Relaxed structures: Ag(111) on TaN-ended TaN(0001) (ε-TaN structure)

The metal film is strained to fit the substrate, and the learned potential PET-MAD placed it. DFT then relaxed the substrate's upper half and the film's two nearest planes, with the rest of the film rigid.

The interface (52 Ag, 36 N and 36 Ta atoms), relaxed in r2SCAN+rVV10:
124
Lattice="10.378 0 0 5.189 8.9876 0 0 0 27.8438" pbc="T T F"
Ta 2.595 1.499 5.5
Ta 7.784 1.499 5.5
Ta 5.187 2.997 5.5
Ta 10.376 2.997 5.5
Ta 5.189 5.993 5.5
Ta 10.379 5.993 5.5
Ta 7.781 7.49 5.5
Ta 12.97 7.49 5.5
Ta 0 0.001 6.877
N 2.028 0.001 6.921
Ta 5.189 0.001 6.877
N 7.217 0.001 6.921
N 4.175 1.757 6.923
N 9.364 1.757 6.923
N 1.579 2.737 6.92
N 6.768 2.737 6.92
Ta 2.594 4.495 6.877
N 4.623 4.495 6.921
Ta 7.783 4.495 6.877
N 9.812 4.495 6.921
N 6.769 6.251 6.923
N 11.958 6.251 6.923
N 4.174 7.231 6.92
N 9.363 7.231 6.92
Ta 2.595 1.498 8.369
Ta 7.783 1.498 8.369
Ta 5.189 2.996 8.369
Ta 10.378 2.996 8.369
Ta 5.189 5.992 8.369
Ta 10.378 5.992 8.369
Ta 7.784 7.49 8.369
Ta 12.973 7.49 8.369
Ta 5.19 8.987 9.748
N 7.218 0.009 9.81
N 4.179 1.753 9.806
N 9.367 1.758 9.806
N 1.588 2.732 9.809
N 6.771 2.741 9.806
N 4.618 4.492 9.805
Ta 7.788 4.495 9.756
N 9.821 4.49 9.804
Ta 12.969 4.496 9.755
N 6.763 6.245 9.809
N 11.957 6.259 9.804
N 9.358 7.224 9.804
N 14.55 7.231 9.806
N 7.219 8.983 9.806
Ta 10.379 8.982 9.757
Ta 5.19 2.996 11.348
Ta 10.396 2.991 11.348
Ta 10.378 5.99 11.34
Ta 7.775 7.472 11.348
Ta 12.968 7.506 11.347
Ta 2.608 1.48 11.35
Ta 7.794 1.515 11.352
Ta 5.171 5.988 11.351
N 7.143 0.031 12.599
N 4.237 1.664 12.578
N 9.426 1.693 12.599
N 1.649 2.786 12.598
N 6.819 2.833 12.582
N 4.511 4.488 12.579
Ta 7.815 4.503 12.579
N 9.783 4.485 12.601
Ta 12.947 4.512 12.579
N 6.782 6.163 12.599
N 11.981 6.225 12.598
N 9.377 7.259 12.602
N 14.577 7.306 12.598
Ta 5.192 8.983 12.569
N 7.142 8.963 12.598
Ta 10.376 8.955 12.581
Ag 5.269 2.918 14.824
Ag 7.212 0.737 14.893
Ag 2.384 2.33 14.884
Ag 10.702 4.308 14.895
Ag 6.166 5.74 14.903
Ag 8.909 6.521 14.89
Ag 11.72 6.95 14.892
Ag 9.924 1.548 14.986
Ag 14.496 7.689 14.971
Ag 6.884 8.58 14.96
Ag 4.432 0.24 15.23
Ag 7.99 3.575 15.204
Ag 3.365 4.979 15.202
Ag 11.22 2.711 17.283
Ag 3.669 3.309 17.348
Ag 9.253 4.798 17.346
Ag 12.03 5.444 17.34
Ag 7.287 6.869 17.28
Ag 12.846 8.194 17.282
Ag 5.258 8.918 17.306
Ag 2.817 0.641 17.384
Ag 5.726 1.351 17.359
Ag 8.455 1.965 17.379
Ag 6.391 4.117 17.352
Ag 4.502 6.182 17.378
Ag 10.081 7.515 17.35
Ag 8.858 0.388 19.701
Ag 1.274 1.079 19.701
Ag 4.068 1.77 19.701
Ag 6.862 2.462 19.701
Ag 9.656 3.153 19.701
Ag 12.45 3.844 19.701
Ag 4.866 4.536 19.701
Ag 7.66 5.227 19.701
Ag 10.454 5.918 19.701
Ag 13.248 6.61 19.701
Ag 5.665 7.301 19.701
Ag 8.459 7.993 19.701
Ag 11.253 8.684 19.701
Ag 4.467 0.157 22.054
Ag 7.261 0.849 22.054
Ag 10.055 1.54 22.054
Ag 2.471 2.231 22.054
Ag 5.265 2.923 22.054
Ag 8.059 3.614 22.054
Ag 10.854 4.305 22.054
Ag 3.27 4.997 22.054
Ag 6.064 5.688 22.054
Ag 8.858 6.379 22.054
Ag 11.652 7.071 22.054
Ag 14.446 7.762 22.054
Ag 6.862 8.453 22.054

The substrate's slab alone (36 N and 36 Ta atoms), relaxed in r2SCAN+rVV10:
72
Lattice="10.378 0 0 5.189 8.9876 0 0 0 27.8438" pbc="T T F"
Ta 2.595 1.499 5.5
Ta 7.784 1.499 5.5
Ta 5.187 2.997 5.5
Ta 10.376 2.997 5.5
Ta 5.189 5.993 5.5
Ta 10.379 5.993 5.5
Ta 7.781 7.49 5.5
Ta 12.97 7.49 5.5
Ta 0 0.001 6.877
N 2.028 0.001 6.921
Ta 5.189 0.001 6.877
N 7.217 0.001 6.921
N 4.175 1.757 6.923
N 9.364 1.757 6.923
N 1.579 2.737 6.92
N 6.768 2.737 6.92
Ta 2.594 4.495 6.877
N 4.623 4.495 6.921
Ta 7.783 4.495 6.877
N 9.812 4.495 6.921
N 6.769 6.251 6.923
N 11.958 6.251 6.923
N 4.174 7.231 6.92
N 9.363 7.231 6.92
Ta 2.595 1.498 8.369
Ta 7.783 1.498 8.369
Ta 5.189 2.996 8.369
Ta 10.378 2.996 8.369
Ta 5.189 5.992 8.369
Ta 10.378 5.992 8.369
Ta 7.784 7.49 8.369
Ta 12.973 7.49 8.369
Ta -0.001 -0.001 9.75
Ta 5.188 -0.001 9.75
Ta 2.594 4.493 9.75
Ta 7.782 4.493 9.75
N 2.027 -0.001 9.812
N 7.216 -0.001 9.812
N 4.174 1.756 9.812
N 9.363 1.756 9.812
N 1.579 2.736 9.812
N 6.768 2.736 9.812
N 4.622 4.493 9.812
N 9.811 4.493 9.812
N 6.769 6.25 9.812
N 11.958 6.25 9.812
N 4.174 7.23 9.812
N 9.363 7.23 9.812
Ta 2.593 1.497 11.384
Ta 7.782 1.497 11.384
Ta 5.187 2.995 11.384
Ta 10.376 2.995 11.384
Ta 5.187 5.99 11.384
Ta 10.376 5.99 11.384
Ta 7.782 7.489 11.384
Ta 12.971 7.489 11.384
N 4.222 1.669 12.567
N 9.411 1.669 12.567
N 6.816 2.821 12.567
N 12.005 2.821 12.567
N 4.521 4.492 12.567
Ta 7.781 4.492 12.566
N 9.71 4.492 12.567
Ta 12.97 4.492 12.566
N 6.817 6.163 12.567
N 12.006 6.163 12.567
N 9.411 7.315 12.567
N 14.6 7.315 12.567
N 7.116 8.986 12.567
Ta 10.375 8.986 12.566
N 12.305 8.986 12.567
Ta 15.564 8.986 12.566

The strained film alone (52 Ag atoms), relaxed in r2SCAN+rVV10:
52
Lattice="10.378 0 0 5.189 8.9876 0 0 0 27.8438" pbc="T T F"
Ag 4.501 0.084 14.855
Ag 7.295 0.775 14.855
Ag 10.089 1.467 14.855
Ag 2.506 2.158 14.855
Ag 5.3 2.849 14.855
Ag 8.094 3.541 14.855
Ag 10.888 4.232 14.855
Ag 3.304 4.923 14.855
Ag 6.098 5.615 14.855
Ag 8.892 6.306 14.855
Ag 11.686 6.997 14.855
Ag 14.48 7.689 14.855
Ag 6.896 8.38 14.855
Ag 2.905 0.545 17.211
Ag 5.699 1.236 17.211
Ag 8.493 1.927 17.211
Ag 11.287 2.619 17.211
Ag 3.703 3.31 17.211
Ag 6.497 4.001 17.211
Ag 9.292 4.693 17.211
Ag 12.086 5.384 17.211
Ag 4.502 6.075 17.211
Ag 7.296 6.767 17.211
Ag 10.09 7.458 17.211
Ag 12.884 8.149 17.211
Ag 5.3 8.841 17.211
Ag 8.893 0.315 19.558
Ag 1.309 1.007 19.558
Ag 4.103 1.698 19.558
Ag 6.897 2.389 19.558
Ag 9.691 3.081 19.558
Ag 12.486 3.772 19.558
Ag 4.902 4.463 19.558
Ag 7.696 5.155 19.558
Ag 10.49 5.846 19.558
Ag 13.284 6.537 19.558
Ag 5.7 7.229 19.558
Ag 8.494 7.92 19.558
Ag 11.288 8.611 19.558
Ag 4.502 0.085 21.911
Ag 7.296 0.776 21.911
Ag 10.091 1.467 21.911
Ag 2.507 2.159 21.911
Ag 5.301 2.85 21.911
Ag 8.095 3.542 21.911
Ag 10.889 4.233 21.911
Ag 3.305 4.924 21.911
Ag 6.099 5.616 21.911
Ag 8.893 6.307 21.911
Ag 11.687 6.998 21.911
Ag 14.481 7.69 21.911
Ag 6.897 8.381 21.911
